Relaxed structures: amorphous SiO2/HfO2 with an oxide layer of 50% Cs and 50% V

Each slab has the added oxide between SiO2 below and HfO2 above. Learned potentials melted, quenched and relaxed it. DFT then relaxed only its middle, for up to 12 steps.

A slab (Cs4Hf24O108Si24V4), relaxed in r2SCAN:
164
Lattice="10.5 0 0 0 10.5 0 0 0 30" pbc="T T F"
O 0.8 4.905 5.194
O 2.121 7.28 5.178
O 0.813 2.128 5.539
O 10.127 7.461 5.549
O 3.674 9.359 5.483
O 4.831 1.484 5.587
O 3.021 3.514 5.654
Si 0.868 6.426 5.761
O 6.137 9.443 5.818
Si 1.425 3.586 5.942
O 0.05 10.174 5.952
Si 3.241 7.932 6.149
Si 4.831 10.38 6.061
Si 4.372 2.923 6.343
O 5.405 4.219 6.327
O 4.287 6.705 6.334
Si 9.913 8.779 6.502
O 6.742 6.724 6.57
Si 0.687 0.964 6.689
O 8.355 8.876 6.732
Si 6.857 8.357 6.814
Si 5.452 5.758 6.941
O 2.126 0.716 7.432
O 1.055 6.288 7.38
O 1.073 3.748 7.517
O 2.691 8.242 7.667
O 4.603 10.493 7.654
O 10.264 1.556 7.913
O 4.023 2.496 7.886
O 0.096 8.623 7.965
Si 3.498 0.993 8.284
Si 1.317 7.613 8.27
O 6.269 8.581 8.3
O 5.309 5.519 8.547
Si 0.381 2.865 8.672
O 9.678 3.549 9.522
O 1.498 2.333 9.711
O 3.45 0.555 9.844
O 5.89 3.273 9.765
O 1.534 7.14 9.768
Si 6.463 9.387 9.78
O 6.43 0.573 9.903
Si 5.537 4.853 9.962
O 7.861 8.877 10.505
O 6.833 5.619 10.573
O 5.073 9.046 10.611
Si 6.364 2.019 10.69
O 4.216 5.244 10.803
Si 9.191 3.242 11.051
Si 3.787 9.998 11.053
O 7.889 2.318 11.166
Si 1.413 2.74 11.275
O 1.697 4.321 11.281
Si 1.57 7.667 11.283
O 2.496 9.014 11.356
O 0.006 8.018 11.626
O 10.402 2.461 11.808
O 8.985 4.663 11.79
Si 8.869 8.506 11.826
Si 3.042 4.996 11.894
Si 7.692 5.621 11.926
O 5.435 2.208 12.015
O 2.406 1.903 12.182
O 2.375 6.528 12.195
O 4.099 0.26 12.438
O 8.18 7.087 12.351
Si 3.956 2.072 12.787
O 3.676 3.902 12.912
O 8.884 9.586 12.953
O 6.7 5.015 13.061
Cs 4.912 7.903 13.587
Cs 1.051 0.077 14.105
O 3.963 1.854 14.427
Cs 7.157 0.597 14.532
V 6.841 4.638 14.785
Cs 10.331 6.661 14.918
O 3.042 6.122 14.979
O 8.386 4.415 15.144
O 5.928 3.237 15.313
O 6.221 6.043 15.507
Si 4.47 2.622 15.782
O 3.114 8.997 15.949
O 6.437 8.648 16.146
O 3.517 3.83 16.314
V 3.147 5.577 16.48
V 6.455 7.253 16.93
O 4.732 1.57 16.957
O 1.599 5.893 17.138
O 8.071 6.749 17.138
O 4.529 6.483 17.281
O 1.472 0.075 17.437
V 2.679 9.366 17.464
O 2.345 8.019 18.575
O 3.817 9.971 18.666
O 6.331 7.651 18.753
O 9.889 2.34 18.89
O 6.679 2.394 18.886
O 10.023 7.562 18.945
Hf 4.899 1.268 18.956
O 2.884 2.067 19.026
O 6.513 5.141 19.025
O 9.953 5.09 18.969
O 6.573 10.397 18.995
O 3.041 5.151 19.146
O 9.843 10.335 19.103
Hf 1.021 1.182 19.21
Hf 1.148 6.309 19.219
Hf 8.316 6.37 19.205
Hf 4.808 6.201 19.342
Hf 8.227 1.135 19.456
O 4.783 2.596 20.543
Hf 2.955 3.59 20.488
Hf 6.535 3.705 20.492
Hf 9.963 3.735 20.493
Hf 9.99 8.89 20.479
Hf 2.989 9.004 20.503
Hf 6.403 9.044 20.455
O 4.605 7.774 20.574
O 8.144 7.848 20.593
O 1.149 2.573 20.746
O 1.3 7.774 20.773
O 1.354 10.355 20.772
O 8.258 2.549 20.885
O 1.183 5.072 20.912
O 8.257 5.106 20.92
O 4.803 5.031 20.997
O 4.714 10.337 20.952
O 8.158 10.319 21.015
O 2.982 3.928 22.602
O 6.48 3.93 22.604
O 9.981 3.924 22.606
O 2.982 9.176 22.618
O 6.48 9.178 22.618
O 9.981 9.174 22.616
O 2.982 1.202 22.805
O 6.485 1.202 22.807
O 9.982 1.197 22.81
O 2.981 6.454 22.802
O 6.487 6.454 22.807
O 9.984 6.452 22.803
Hf 1.234 0.088 23.101
Hf 4.732 0.089 23.101
Hf 8.231 0.088 23.103
Hf 1.232 5.34 23.088
Hf 4.733 5.342 23.088
Hf 8.235 5.34 23.091
Hf 2.983 2.679 24.187
Hf 6.483 2.678 24.188
Hf 9.983 2.674 24.189
Hf 2.983 7.921 24.197
Hf 6.484 7.923 24.199
Hf 9.984 7.92 24.197
O 1.233 1.53 24.619
O 4.733 1.531 24.618
O 8.233 1.529 24.623
O 1.235 3.969 24.558
O 4.729 3.97 24.558
O 8.229 3.967 24.56
O 1.232 6.774 24.618
O 4.733 6.775 24.617
O 8.238 6.774 24.621
O 1.233 9.216 24.573
O 4.731 9.216 24.573
O 8.228 9.214 24.574

A slab (Cs4Hf24O108Si24V4), relaxed in r2SCAN:
164
Lattice="10.5 0 0 0 10.5 0 0 0 30" pbc="T T F"
O 8.537 1.519 5.154
O 7.627 9.33 5.191
O 7.318 6.586 5.256
O 8.149 4.062 5.429
O 9.685 7.836 5.386
O 0.241 3.421 5.497
O 1.026 5.926 5.661
Si 9.214 2.897 5.814
O 5.529 4.662 5.801
Si 8.112 7.9 5.821
Si 7.677 0.293 5.885
O 2.837 4.144 6.048
Si 7.079 5.138 5.991
Si 0.442 7.311 6.239
O 6.146 0.677 6.319
Si 1.261 4.443 6.298
O 1.574 8.473 6.505
Si 4.309 4.074 6.727
O 4.557 2.524 7.039
O 8.451 0.153 7.303
O 9.367 2.627 7.411
O 7.882 7.853 7.442
Si 5.653 1.527 7.638
O 7.405 5.312 7.583
O 10.353 6.924 7.69
O 3.285 7.091 7.803
O 0.984 4.418 7.918
Si 2.449 8.462 7.889
Si 8.473 1.536 8.171
O 7.002 2.208 8.241
O 4.376 4.827 8.161
O 3.362 9.729 8.236
Si 7.291 6.694 8.431
O 5.745 7.101 8.579
Si 0.35 5.719 8.687
Si 4.351 6.326 8.737
O 4.887 1.024 8.96
O 1.417 8.413 9.191
O 9.618 1.215 9.374
Si 3.562 0.245 9.487
O 2.159 1.122 9.723
O 7.984 6.421 9.809
O 0.309 5.806 10.193
Si 0.507 1.115 10.303
O 3.918 6.388 10.28
O 9.429 8.428 10.374
Si 0.525 8.629 10.552
O 6.816 8.546 10.846
O 4.247 9.962 10.756
Si 8.155 7.606 10.898
O 0.584 10.178 10.996
O 0.322 2.219 11.477
Si 5.479 9.204 11.57
O 1.121 7.887 11.831
Si 4.271 6.394 11.909
O 8.912 3.97 12.124
O 8.416 1.409 12.276
O 8.408 6.807 12.261
O 4.707 7.977 12.287
O 5.316 5.361 12.414
Si 9.59 2.54 12.548
O 6.186 10.322 12.525
O 2.808 6.074 12.624
Cs 4.146 2.783 12.664
Si 9.045 5.412 12.858
Si 1.35 6.704 12.894
O 0.145 5.633 12.955
Si 7.309 0.758 13.289
O 10.163 2.509 14.075
O 6.542 1.853 14.188
O 8.247 5.321 14.25
O 1.342 7.327 14.396
O 8.145 10.492 14.481
Cs 6.704 7.953 14.793
O 4.306 10.155 15.35
O 0.995 4.729 15.546
Cs 0.944 9.936 15.491
O 8.187 3.313 15.813
V 0.58 6.412 15.793
Hf 7.602 1.345 15.916
Cs 3.962 5.548 15.86
V 8.293 5.11 16.043
O 9.389 6.747 15.954
Hf 10.403 3.06 16.063
O 1.587 2.167 16.633
O 6.893 5.593 16.63
O 6.339 0.246 16.89
V 4.667 10.061 16.923
O 9.395 1.323 16.962
O 1.395 7.101 16.977
O 4.221 8.359 17.199
O 9.578 4.603 17.292
O 3.549 0.71 17.636
Si 2.281 1.642 18.003
O 1.227 0.595 18.757
O 2.78 2.909 18.915
O 9.547 9.289 18.864
O 5.525 3.213 18.988
O 5.298 9.611 19.048
Hf 9.514 1.261 19.089
O 8.259 2.88 19.063
O 0.19 2.986 19.136
O 2.928 6.179 19.081
O 5.425 6.226 19.103
O 8.233 6.492 19.179
Hf 4.22 7.889 19.223
O 0.082 6.497 19.286
Hf 9.342 4.646 19.431
Hf 4.141 4.532 19.557
V 9.342 7.913 19.773
O 7.81 0.733 20.072
O 2.544 8.385 20.325
Hf 6.709 2.76 20.449
Hf 6.749 6.336 20.633
Hf 1.55 6.394 20.597
Hf 6.408 9.953 20.627
Hf 1.519 2.874 20.695
Hf 1.534 10.152 20.69
O 7.821 4.589 20.806
O 7.897 8.27 20.756
O 10.466 1.067 21.02
O 2.612 1.162 21.026
O 2.632 4.551 20.954
O 5.49 1.164 21.139
O 5.335 4.649 21.148
O 0.112 4.651 21.093
O 5.315 8.012 21.065
O 0.069 8.168 21.102
O 6.488 2.877 22.749
O 6.485 9.888 22.747
O 1.24 2.873 22.77
O 1.239 6.377 22.772
O 6.486 6.382 22.751
O 1.24 9.879 22.771
O 3.956 6.381 22.949
O 3.959 2.88 22.953
O 9.213 2.874 22.957
O 9.213 6.378 22.96
O 3.956 9.881 22.951
O 9.213 9.877 22.955
Hf 5.076 1.131 23.232
Hf 5.074 4.631 23.233
Hf 5.073 8.132 23.23
Hf 10.331 1.126 23.252
Hf 10.328 4.626 23.254
Hf 10.329 8.129 23.254
Hf 7.736 2.876 24.338
Hf 7.736 6.379 24.339
Hf 7.736 9.879 24.336
Hf 2.495 2.877 24.352
Hf 2.495 6.378 24.352
Hf 2.495 9.879 24.352
O 1.2 1.13 24.729
O 6.444 1.135 24.708
O 1.198 4.628 24.729
O 6.443 4.633 24.706
O 1.199 8.13 24.729
O 6.443 8.138 24.701
O 3.644 1.127 24.769
O 8.886 1.125 24.77
O 3.642 4.63 24.767
O 8.882 4.625 24.77
O 3.643 8.128 24.768
O 8.883 8.129 24.772

A slab (Cs4Hf24O108Si24V4), relaxed in r2SCAN:
164
Lattice="10.5 0 0 0 10.5 0 0 0 30" pbc="T T F"
O 0.289 7.352 5.152
O 8.168 8.371 5.151
O 7.539 0.433 5.311
O 5.524 9.154 5.282
O 8.546 5.795 5.36
O 2.95 8.216 5.357
O 7.878 3.098 5.686
Si 9.219 7.242 5.685
Si 7.068 9.426 5.752
O 3.415 0.221 6.013
Si 4.06 9.236 6.012
O 9.895 1.526 6.079
O 10.325 4.081 6.057
Si 1.636 7.568 6.079
Si 8.265 1.59 6.188
O 1.94 2.366 6.206
Si 8.732 4.411 6.179
Si 0.412 2.685 6.622
O 2.099 6.208 6.851
Si 2.875 1.327 7.057
O 9.375 7.399 7.303
O 1.203 8.597 7.268
O 7.112 9.356 7.384
O 4.313 8.902 7.563
O 4.19 2.051 7.702
O 8.316 4.594 7.723
O 7.849 1.303 7.766
O 9.588 9.929 8.016
Si 10.303 8.498 8.066
O 1.874 0.763 8.247
O 0.317 2.795 8.251
O 5.764 4.244 8.252
O 3.12 4.274 8.277
Si 2.657 5.803 8.326
Si 8.041 10.284 8.352
Si 4.426 3.384 8.605
O 3.954 6.67 8.782
Si 7.224 4.579 8.911
Si 4.099 8.263 9.006
Si 1.004 1.714 9.258
O 1.493 5.94 9.435
O 7.418 6.05 9.636
O 10.494 8.113 9.612
O 2.783 8.793 9.834
O 7.703 10.039 9.88
O 5.345 8.637 9.967
O 7.45 3.486 10.07
O 10.339 1.149 10.229
O 4.513 3.005 10.201
O 2.168 2.188 10.265
Si 0.61 6.85 10.422
O 4.405 0.465 10.758
O 9.852 6.004 10.948
Si 3.613 1.877 10.951
Si 8.247 6.306 11.02
Si 5.049 9.566 11.276
Si 2.476 8.742 11.448
Si 7.877 9.484 11.392
O 8.112 7.874 11.472
O 1.525 7.441 11.645
Si 7.518 3.507 11.716
Si 9.793 1.343 11.76
O 8.934 2.687 11.968
O 1.798 10.079 12.014
O 7.729 5.163 12.062
O 6.422 9.748 12.101
O 8.954 10.469 12.08
O 3.954 8.717 12.162
O 3.161 1.86 12.527
O 6.393 2.925 12.627
O 0.489 1.555 12.838
Si 1.933 0.858 13.025
Cs 4.425 4.311 14.005
O 2.223 0.479 14.552
O 9.539 9.322 14.631
Cs 9.151 5.441 14.753
Cs 7.383 0.9 14.853
O 1.482 4.891 15.082
O 4.482 1.747 15.508
O 1.228 8.381 15.835
V 3.028 1.234 15.994
V 10.227 8.949 16.062
Cs 3.973 7.86 16.302
O 6.845 8.67 16.297
O 2.071 2.609 16.501
V 1.646 4.342 16.601
O 9.25 7.527 16.758
O 10.029 10.284 17.248
O 3.193 0.14 17.262
O 2.95 5.156 17.358
O 6.789 6.229 17.397
V 7.622 7.748 17.388
O 0.206 4.592 17.516
O 7.73 8.93 18.814
O 1.404 1.364 19.136
O 8.328 4.071 19.085
O 4.98 4.163 19.113
O 1.491 9.292 19.112
O 4.888 9.358 19.147
Hf 10.304 0.079 19.176
O 8.358 1.105 19.232
O 4.965 1.353 19.205
O 8.467 6.592 19.216
O 4.865 6.685 19.194
Hf 10.04 5.346 19.335
O 1.397 6.362 19.276
Hf 3.169 0.005 19.413
Hf 6.66 5.302 19.403
Hf 3.319 5.427 19.375
Hf 6.558 0.032 19.58
O 2.944 3.798 20.519
Hf 8.396 2.644 20.602
Hf 4.907 2.743 20.626
O 10.335 3.804 20.576
Hf 1.362 7.905 20.636
O 9.991 9.078 20.551
Hf 8.33 7.942 20.706
Hf 4.864 8.003 20.721
Hf 1.386 2.516 20.767
O 6.67 3.805 20.906
O 3.121 9.078 20.936
O 3.154 1.292 21.124
O 10.152 1.307 21.125
O 3.165 6.567 21.141
O 6.639 6.551 21.09
O 10.112 6.578 21.143
O 6.637 9.156 21.07
O 6.642 1.34 21.156
O 1.391 2.466 22.806
O 4.887 2.463 22.805
O 8.39 2.461 22.805
O 1.383 7.714 22.801
O 4.89 7.711 22.803
O 8.392 7.711 22.803
O 1.388 5.188 22.996
O 4.89 5.186 22.997
O 8.39 5.183 22.992
O 1.39 10.44 22.997
O 4.889 10.436 22.995
O 8.39 10.435 22.994
Hf 3.14 1.056 23.289
Hf 6.64 1.053 23.287
Hf 10.14 1.056 23.288
Hf 3.139 6.303 23.284
Hf 6.641 6.303 23.285
Hf 10.138 6.305 23.285
Hf 1.389 3.72 24.389
Hf 4.889 3.718 24.388
Hf 8.389 3.719 24.387
Hf 1.388 8.968 24.385
Hf 4.889 8.968 24.385
Hf 8.39 8.967 24.386
O 3.14 2.429 24.762
O 6.639 2.427 24.757
O 10.14 2.428 24.76
O 3.139 4.87 24.814
O 6.641 4.869 24.815
O 10.137 4.87 24.814
O 3.135 7.678 24.752
O 6.641 7.677 24.755
O 10.139 7.677 24.759
O 3.14 10.118 24.814
O 6.638 10.118 24.814
O 10.138 10.119 24.815

A slab (Cs4Hf24O108Si24V4), relaxed in r2SCAN:
164
Lattice="10.5 0 0 0 10.5 0 0 0 30" pbc="T T F"
O 8.62 4.161 5.117
O 5.714 4.137 5.31
O 0.747 5.16 5.275
O 2.702 7.331 5.403
O 5.277 7.773 5.589
O 3.892 2.138 5.737
O 7.341 6.293 5.727
Si 7.195 4.681 5.788
Si 10.064 4.243 5.937
O 3.81 9.864 5.915
O 3.202 4.806 6.026
Si 2.022 5.938 5.992
Si 4.367 3.67 6.16
Si 3.845 8.242 6.157
O 0.061 2.708 6.286
Si 6.628 7.547 6.443
O 7.486 8.92 6.375
O 9.301 0.423 6.556
Si 3.911 0.792 6.695
Si 8.727 9.537 7.207
O 7.202 4.192 7.326
O 9.757 8.275 7.289
Si 9.943 1.676 7.41
O 9.688 4.899 7.388
O 1.394 6.51 7.375
O 2.667 0.768 7.706
O 5.21 1.019 7.691
O 4.679 3.568 7.75
O 3.847 7.892 7.761
O 6.277 7.185 8.01
Si 0.535 7.675 8.095
Si 8.517 4.153 8.245
O 1.433 8.998 8.339
O 8.979 2.593 8.362
O 0.371 0.977 8.542
Si 1.675 0.043 8.743
Si 5.148 2.332 8.678
O 8.257 10.079 8.657
Si 4.896 7.31 8.868
O 6.491 2.796 9.476
O 8.398 5.054 9.532
O 10.473 7.089 9.476
O 4.14 6.031 9.556
O 4.081 1.995 9.865
O 5.364 8.193 10.142
Si 8.417 10.253 10.284
O 1.976 10.383 10.335
O 9.943 10.173 10.749
O 7.815 1.137 10.917
Si 7.003 2.534 11.009
Si 3.422 5.639 10.97
O 1.809 5.88 10.95
Si 0.459 6.78 10.973
O 7.688 9.009 11.008
Si 8.284 5.314 11.1
O 3.658 4.089 11.326
O 7.125 6.429 11.311
Si 6.519 7.95 11.277
Si 4.089 2.536 11.402
Si 0.869 9.823 11.422
O 7.839 3.813 11.631
O 9.721 5.914 11.653
O 0.828 8.195 11.69
O 5.652 2.382 11.916
O 4.039 6.456 12.201
O 3.173 1.729 12.427
O 5.852 8.249 12.709
O 1.123 0.096 12.796
Si 1.776 1.52 13.323
O 0.821 2.751 13.339
Si 4.503 7.538 13.338
O 3.414 8.518 13.836
Cs 1.771 5.213 14.214
Cs 5.292 0.269 14.403
O 5.098 6.622 14.591
O 2.337 1.13 14.836
Cs 9.332 2.752 15.601
O 9.284 8.43 15.953
Cs 1.734 8.724 16.031
O 5.234 4.287 16.061
O 6.58 1.994 16.235
V 5.285 6.004 16.203
O 2.02 3.335 16.391
V 2.221 1.736 16.527
O 0.738 0.946 17.048
O 6.692 6.452 16.975
O 3.793 1.154 17.098
O 3.977 6.436 17.228
V 6.04 3.125 17.265
O 7.745 9.999 17.377
V 8.751 8.587 17.461
O 7.384 4.019 17.625
O 9.415 6.639 17.916
O 9.939 9.31 18.608
O 5.834 1.808 18.749
O 5.046 4.082 18.741
O 2.165 1.994 18.873
Hf 7.699 5.83 18.937
O 2.268 9.928 18.948
O 9.077 1.384 19.025
O 9.33 4.242 19.013
O 2.078 4.895 19.039
O 5.474 9.78 18.972
Hf 0.511 0.686 19.101
Hf 3.904 0.711 19.117
O 7.647 8.046 19.088
Hf 7.279 0.407 19.18
Hf 3.971 5.71 19.197
Hf 0.188 5.699 19.316
O 5.872 6.478 19.736
O 0.767 7.451 20.099
O 3.694 7.493 20.104
O 8.998 6.452 20.438
Hf 5.644 8.398 20.379
Hf 9.293 8.39 20.446
Hf 9.059 2.956 20.508
Hf 5.683 3.156 20.499
Hf 2.145 3.293 20.463
O 0.434 2.075 20.641
O 3.939 2.051 20.64
Hf 2.206 8.746 20.552
O 7.3 1.877 20.753
O 7.347 4.444 20.759
O 7.474 9.663 20.9
O 0.389 9.87 20.936
O 0.476 4.571 21.019
O 3.907 4.6 20.977
O 3.972 9.849 20.993
O 2.176 3.365 22.608
O 5.674 3.37 22.605
O 9.183 3.365 22.608
O 2.179 8.614 22.616
O 5.678 8.619 22.613
O 9.187 8.613 22.616
O 2.175 0.642 22.811
O 5.676 0.644 22.805
O 9.179 0.64 22.809
O 2.177 5.893 22.808
O 5.679 5.897 22.801
O 9.18 5.893 22.805
Hf 0.428 4.78 23.093
Hf 3.928 4.782 23.089
Hf 7.428 4.783 23.088
Hf 0.428 10.028 23.102
Hf 3.925 10.03 23.098
Hf 7.426 10.031 23.097
Hf 2.176 2.119 24.196
Hf 5.675 2.12 24.19
Hf 9.177 2.117 24.194
Hf 2.179 7.365 24.2
Hf 5.68 7.366 24.195
Hf 9.181 7.364 24.199
O 0.425 0.972 24.624
O 3.927 0.974 24.62
O 7.425 0.973 24.618
O 0.426 3.413 24.569
O 3.925 3.415 24.564
O 7.425 3.414 24.56
O 0.428 6.218 24.621
O 3.932 6.22 24.617
O 7.429 6.22 24.616
O 0.431 8.661 24.578
O 3.927 8.662 24.572
O 7.43 8.662 24.569

A slab (Cs4Hf24O108Si24V4), relaxed in r2SCAN:
164
Lattice="10.5 0 0 0 10.5 0 0 0 30" pbc="T T F"
O 6.755 5.609 5.184
O 3.919 6.022 5.174
O 9.316 6.219 5.191
O 10.026 8.776 5.19
O 8.464 3.611 5.358
O 1.366 6.71 5.356
O 8.96 0.891 5.573
Si 8.218 5.173 5.757
Si 10.4 7.28 5.758
O 2.693 2.35 5.871
O 5.055 3.831 5.925
Si 5.292 5.45 5.857
O 0.951 0.298 6.038
Si 9.948 10.167 6.04
Si 2.692 6.386 6.208
Si 8.991 2.382 6.277
Si 4.161 2.634 6.543
O 0.071 2.704 6.55
O 4.995 1.237 6.565
Si 1.38 1.749 6.636
O 3.12 7.67 7.102
O 5.401 6.365 7.224
O 5.299 9.043 7.176
O 2.547 5.173 7.301
O 8.339 5.241 7.376
O 10.437 7.407 7.389
O 9.418 9.768 7.539
O 8.08 2.36 7.631
Si 5.199 0.071 7.691
Si 4.609 7.704 7.759
O 3.86 3.095 8.065
O 1.715 1.569 8.2
O 6.625 0.3 8.399
Si 9.597 8.398 8.389
Si 3.162 4.442 8.629
O 3.906 0.121 8.67
O 8.208 7.57 8.658
Si 8.342 5.941 8.817
Si 7.511 1.543 8.902
Si 2.697 0.973 9.338
O 4.387 5.147 9.426
O 4.527 7.695 9.397
O 1.986 4.362 9.74
O 7.146 5.292 9.676
O 9.684 5.694 9.729
O 8.758 1.076 9.8
O 10.331 8.685 9.785
O 6.519 2.356 9.918
O 1.778 0.148 10.349
O 3.374 2.094 10.289
Si 4.41 6.427 10.415
Si 2.156 4.85 11.294
Si 6.896 5.291 11.276
Si 9.805 5.821 11.35
O 3.024 6.266 11.284
Si 8.936 0.858 11.396
O 5.7 6.408 11.434
Si 10.119 8.782 11.403
Si 6.392 2.399 11.541
O 8.838 9.758 11.686
O 10.423 1.373 11.764
Si 1.255 0.422 11.903
Si 3.479 2.229 11.887
O 6.3 3.958 11.925
O 0.638 5.042 11.852
O 9.891 7.305 11.934
O 8.368 5.36 11.978
O 7.707 1.64 12.146
O 5.029 1.835 12.22
O 3.006 3.769 12.17
O 0.872 9.381 12.22
O 2.529 1.137 12.608
Cs 4.822 8.229 14.155
O 0.32 0.597 14.291
O 1.486 2.939 14.688
Cs 9.411 4.332 15.046
V 1.144 1.497 15.407
O 7.466 7.455 15.384
O 2.355 7.79 15.464
O 2.774 0.668 15.88
Cs 3.315 4.655 15.922
Cs 8.253 10.492 15.957
O 0.12 1.892 16.739
V 1.317 7.724 16.733
O 5.113 9.648 16.688
O 5.101 1.927 16.825
O 0.09 8.92 16.82
V 4.17 0.537 16.875
O 0.768 6.074 16.886
V 7.306 6.812 16.897
O 5.816 5.92 17.008
O 8.598 5.841 17.344
O 7.16 7.995 18.245
O 2.015 8.084 18.305
O 3.984 0.422 18.632
O 1.304 3.833 18.572
O 9.327 0.377 18.717
O 1.389 0.453 18.695
O 9.294 3.74 18.665
O 6.57 3.829 18.723
O 4.048 3.906 18.738
Hf 10.449 5.453 18.702
O 6.546 0.472 18.752
Hf 0.151 2.12 18.898
O 4.479 7.397 18.859
Hf 5.341 5.502 18.997
O 9.835 7.435 19.002
Hf 5.512 9.187 18.995
Hf 0.197 9.299 18.978
Hf 5.45 2.208 19.087
O 1.614 5.859 19.992
Hf 7.998 0.428 20.245
Hf 8.009 3.898 20.21
Hf 2.62 3.988 20.172
O 6.897 5.84 20.209
Hf 2.858 7.489 20.175
Hf 8.203 7.458 20.205
Hf 2.658 0.448 20.285
O 1.576 2.21 20.471
O 1.599 9.145 20.524
O 6.871 9.084 20.465
O 4.123 2.106 20.645
O 9.38 2.144 20.646
O 6.854 2.177 20.564
O 9.371 5.558 20.619
O 4.163 9.279 20.609
O 4.068 5.642 20.686
O 9.381 9.246 20.684
O 2.978 0.422 22.333
O 8.228 0.427 22.331
O 2.982 3.923 22.334
O 8.231 3.928 22.332
O 2.984 7.428 22.336
O 8.235 7.42 22.334
O 0.253 0.422 22.527
O 5.502 0.423 22.53
O 0.257 3.923 22.529
O 5.506 3.924 22.527
O 0.262 7.422 22.527
O 5.509 7.421 22.529
Hf 4.388 2.174 22.817
Hf 9.639 2.173 22.814
Hf 4.392 5.672 22.818
Hf 9.641 5.673 22.817
Hf 4.389 9.171 22.818
Hf 9.641 9.171 22.814
Hf 1.724 0.421 23.916
Hf 6.973 0.423 23.915
Hf 1.724 3.92 23.917
Hf 6.976 3.923 23.917
Hf 1.727 7.421 23.919
Hf 6.978 7.422 23.917
O 0.575 2.17 24.343
O 3.015 2.172 24.286
O 5.825 2.174 24.344
O 8.266 2.175 24.283
O 0.578 5.673 24.347
O 3.019 5.67 24.287
O 5.829 5.672 24.346
O 8.27 5.672 24.289
O 0.577 9.171 24.343
O 3.019 9.174 24.291
O 5.827 9.171 24.344
O 8.268 9.175 24.282

A slab (Cs4Hf24O108Si24V4), relaxed in r2SCAN:
164
Lattice="10.5 0 0 0 10.5 0 0 0 30" pbc="T T F"
O 10.116 6.56 5.137
O 10.09 9.16 5.067
O 9.346 1.275 5.151
O 9.196 4.045 5.283
O 2.081 8.043 5.377
Si 0.441 7.893 5.649
O 7.469 5.895 5.817
Si 9.2 10.285 5.843
Si 9.087 5.543 5.928
O 7.614 9.796 5.939
O 4.703 9.292 5.967
O 5.853 1.203 6.133
Si 9.341 2.633 6.072
O 4.55 5.86 6.124
Si 3.198 8.731 6.449
Si 6.062 10.117 6.479
O 5.995 3.833 6.594
Si 6.083 5.442 6.59
O 0.166 2.857 6.974
O 2.293 9.936 7.043
Si 6.465 2.39 7.077
O 8.076 2.392 7.052
O 10.027 10.475 7.248
Si 3.392 6.002 7.325
O 0.282 7.858 7.29
O 1.754 5.787 7.391
O 9.614 5.577 7.505
O 3.493 7.612 7.602
Si 1.002 10.329 7.943
O 6.267 6.156 8.034
O 8.14 7.996 8.042
Si 0.398 6.431 8.101
O 6.15 9.936 8.095
O 3.85 4.76 8.295
O 1.461 1.271 8.524
Si 0.568 2.601 8.516
O 6.029 2.026 8.594
Si 7.388 9.217 8.87
Si 7.339 6.876 8.958
O 1.371 3.862 9.121
O 0.919 9.486 9.311
O 9.71 2.267 9.369
O 8.456 10.265 9.399
Si 2.938 4.146 9.564
O 0.378 6.677 9.693
O 8.129 5.778 9.819
O 6.743 8.109 9.92
O 3.338 2.666 10.095
Si 9.018 1.066 10.208
Si 6.162 2.032 10.209
O 3.079 5.22 10.728
O 5.051 0.959 10.773
O 7.624 1.619 10.821
O 5.91 3.526 10.795
Si 0.981 10 10.846
O 2.392 0.288 11.143
O 10.196 0.477 11.177
Si 3.534 1.465 11.168
Si 0.289 7.064 11.299
Si 8.111 5.795 11.449
O 0.756 8.591 11.626
O 9.241 6.868 11.846
O 6.513 5.984 11.862
Si 6.406 4.339 12.118
O 8.092 4.288 12.131
O 1.117 6.022 12.176
Si 2.745 5.737 12.274
Cs 5.479 8.83 12.575
O 3.64 2 12.684
O 3.599 6.913 12.779
O 2.807 4.392 13.233
O 5.455 3.894 13.313
Si 3.941 3.312 13.601
O 4.89 9.762 15.127
O 3.915 2.978 15.159
Cs 10.344 4.604 15.254
O 7.775 3.196 15.459
O 1.433 1.837 15.572
O 7.455 6.616 16.151
Cs 9.688 0.117 16.312
V 2.792 2.237 16.37
Cs 4.481 6.13 16.506
O 6.515 0.957 16.56
V 5.11 10.373 16.593
V 7.162 2.62 16.854
O 3.613 0.793 16.984
O 2.377 3.401 17.504
O 5.922 3.572 17.595
V 8.106 6.704 17.638
O 5.466 9.065 17.607
O 9.086 8.161 17.758
O 8.451 2.463 17.967
O 9.019 5.301 17.96
O 6.942 6.943 18.992
O 0.522 2.347 19.363
O 3.931 4.857 19.434
O 3.876 7.543 19.429
O 0.539 10.08 19.439
O 3.918 2.302 19.473
Hf 9.383 3.674 19.475
O 0.615 4.843 19.461
O 0.65 7.578 19.506
Hf 5.515 3.587 19.639
O 7.522 9.746 19.556
O 3.941 10.019 19.581
Hf 2.219 3.479 19.727
Hf 5.629 8.709 19.7
Hf 9.443 8.77 19.676
O 7.422 4.319 19.775
Hf 2.265 8.734 19.974
O 5.968 1.935 20.771
O 9.017 1.987 20.772
Hf 0.434 0.986 20.918
O 9.065 7.225 20.903
Hf 7.516 0.659 21.035
Hf 3.995 0.927 20.971
Hf 7.411 5.966 20.956
Hf 0.495 6.136 20.977
Hf 3.963 6.164 21
O 2.195 2.037 21.225
O 5.77 7.269 21.172
O 5.6 4.739 21.436
O 2.245 4.765 21.427
O 9.321 4.761 21.384
O 2.258 7.314 21.4
O 5.705 9.982 21.44
O 9.319 10.003 21.446
O 2.202 10.052 21.483
O 0.473 0.662 23.106
O 3.985 0.656 23.111
O 7.485 0.661 23.108
O 0.468 5.909 23.103
O 3.984 5.906 23.105
O 7.473 5.912 23.106
O 0.474 3.386 23.297
O 3.977 3.38 23.295
O 7.474 3.385 23.299
O 0.479 8.636 23.293
O 3.982 8.633 23.298
O 7.48 8.634 23.303
Hf 2.225 4.499 23.584
Hf 5.726 4.503 23.589
Hf 9.223 4.504 23.587
Hf 2.23 9.752 23.59
Hf 5.733 9.752 23.592
Hf 9.23 9.756 23.59
Hf 0.474 1.919 24.688
Hf 3.978 1.918 24.69
Hf 7.477 1.918 24.689
Hf 0.476 7.169 24.683
Hf 3.979 7.166 24.687
Hf 7.479 7.166 24.691
O 2.226 5.876 25.049
O 2.227 0.627 25.057
O 5.733 0.628 25.061
O 9.23 0.628 25.064
O 2.226 3.068 25.115
O 5.723 3.069 25.118
O 9.225 3.07 25.116
O 5.728 5.877 25.063
O 9.223 5.878 25.059
O 2.227 8.316 25.115
O 5.727 8.318 25.12
O 9.232 8.319 25.116
